Relaxed structures from a DFT study of a free-standing (110) film of 3 cation layers cut from α-PbO2-type (Pbcn) GeO2; indexed on a 4.3 × 5.3 × 4.8 Å cell, bare

They can include metastable forms, forms that only their symmetry keeps from distorting, and reference structures, such as a clean host or a free molecule. Many lattices were held, and may come from another functional. Learned potentials proposed many of the starting structures, and made any amorphous part.

A film (12 Ge and 24 O atoms), relaxed in r2SCAN+rVV10:
36
Lattice="4.773 0 0 0 6.8467 0 0 0 23" pbc="T T F"
O 2.117 3.159 7.006
O 0.264 6.583 7.006
O 4.412 2.228 7.677
O 2.741 5.652 7.677
Ge 3.681 0.516 7.823
Ge 3.472 3.939 7.823
O 2.037 0.973 8.474
O 0.343 4.397 8.474
Ge 1.219 2.662 8.552
Ge 1.161 6.085 8.552
O 4.418 0.031 9.415
O 2.735 3.455 9.415
O 0.378 2.422 10.299
O 2.002 5.845 10.299
Ge 3.592 3.194 11.044
Ge 3.561 6.617 11.044
O 2.763 1.449 11.078
O 4.39 4.872 11.078
O 0.377 0.226 11.922
O 2.004 3.649 11.922
Ge 1.175 1.903 11.956
Ge 1.206 5.327 11.956
O 4.389 2.676 12.701
O 2.765 6.1 12.701
O 2.032 1.644 13.585
O 0.349 5.067 13.585
Ge 3.548 2.437 14.448
Ge 3.606 5.86 14.448
O 4.424 0.702 14.526
O 2.73 4.125 14.526
Ge 1.295 1.159 15.177
Ge 1.086 4.582 15.177
O 0.355 2.87 15.324
O 2.026 6.293 15.323
O 2.65 1.939 15.994
O 4.503 5.362 15.994
